Relaxed crystal structures

K2GeO2S (C2/m), relaxed in r2SCAN:
{"group": "C2/m", "cell": {"a": 12.565, "b": 6.312, "c": 8.194, "beta": 127.26}, "sites": [["K", "4i", 0.0878, 0, 0.3136], ["K", "4i", 0.3606, 0, 0.2567], ["Ge", "4i", 0.3812, 0, 0.8142], ["O", "4g", 0, 0.2977, 0], ["O", "4i", 0.3743, 0, 0.5981], ["S", "4i", 0.1952, 0, 0.7734]]}

Li2GeS3 (C2/m), relaxed in r2SCAN:
{"group": "C2/m", "cell": {"a": 6.164, "b": 10.673, "c": 6.384, "beta": 108.78}, "sites": [["Ge", "4g", 0, 0.1674, 0], ["Li", "2b", 0, 0.5, 0], ["Li", "2c", 0, 0, 0.5], ["Li", "4h", 0, 0.6652, 0.5], ["S", "4i", 0.2163, 0, 0.2287], ["S", "8j", 0.2557, 0.3203, 0.2271]]}

Li2MgGeO4 (P2/c), relaxed in r2SCAN:
{"group": "P2/c", "cell": {"a": 5.152, "b": 5.676, "c": 5.08, "beta": 112.98}, "sites": [["Ge", "2e", 0, 0.1336, 0.25], ["Mg", "2f", 0.5, 0.382, 0.25], ["Li", "2f", 0.5, 0.8721, 0.25], ["Li", "2e", 0, 0.6211, 0.25], ["O", "4g", 0.784, 0.113, 0.484], ["O", "4g", 0.2531, 0.36, 0.4764]]}

Li2MgGeO4 (P4122), relaxed in r2SCAN:
{"group": "P4_122", "cell": {"a": 5.663, "c": 8.532}, "sites": [["Ge", "4a", 0, 0.2559, 0], ["Mg", "4b", 0.5, 0.7403, 0], ["Li", "4a", 0, 0.7433, 0], ["Li", "4b", 0.5, 0.2507, 0], ["O", "8d", 0.7638, 0.0052, 0.0248], ["O", "8d", 0.2369, 0.4855, 0.0137]]}

Li3AlGeO5 (C2/c), relaxed in r2SCAN:
{"group": "C2/c", "cell": {"a": 4.93, "b": 13.956, "c": 5.056, "beta": 112.18}, "sites": [["Al", "4e", 0, 0.0491, 0.25], ["Ge", "4e", 0, 0.6531, 0.25], ["Li", "4e", 0, 0.2541, 0.25], ["Li", "4e", 0, 0.4475, 0.25], ["Li", "4e", 0, 0.8486, 0.25], ["O", "8f", 0.7761, 0.05, 0.4831], ["O", "8f", 0.2714, 0.1433, 0.4605], ["O", "4c", 0.25, 0.25, 0]]}

Li2MgGeO4 (C2/m), relaxed in r2SCAN:
{"group": "C2/m", "cell": {"a": 9.575, "b": 4.001, "c": 7.985, "beta": 115.26}, "sites": [["Ge", "4i", 0.1223, 0, 0.1897], ["Mg", "4i", 0.129, 0, 0.6871], ["Li", "4i", 0.6389, 0, 0.4463], ["Li", "4i", 0.6131, 0, 0.9288], ["O", "4i", 0.3348, 0, 0.2898], ["O", "4i", 0.9015, 0, 0.063], ["O", "4i", 0.3697, 0, 0.8097], ["O", "4i", 0.8928, 0, 0.5856]]}

Li2MgGeO4 (C2/m), relaxed in PBEsol:
{"group": "C2/m", "cell": {"a": 9.611, "b": 4.011, "c": 8.002, "beta": 115.26}, "sites": [["Ge", "4i", 0.1222, 0, 0.1895], ["Mg", "4i", 0.1291, 0, 0.6874], ["Li", "4i", 0.6405, 0, 0.4469], ["Li", "4i", 0.612, 0, 0.9286], ["O", "4i", 0.3344, 0, 0.2894], ["O", "4i", 0.9017, 0, 0.0632], ["O", "4i", 0.3699, 0, 0.8097], ["O", "4i", 0.8925, 0, 0.5854]]}
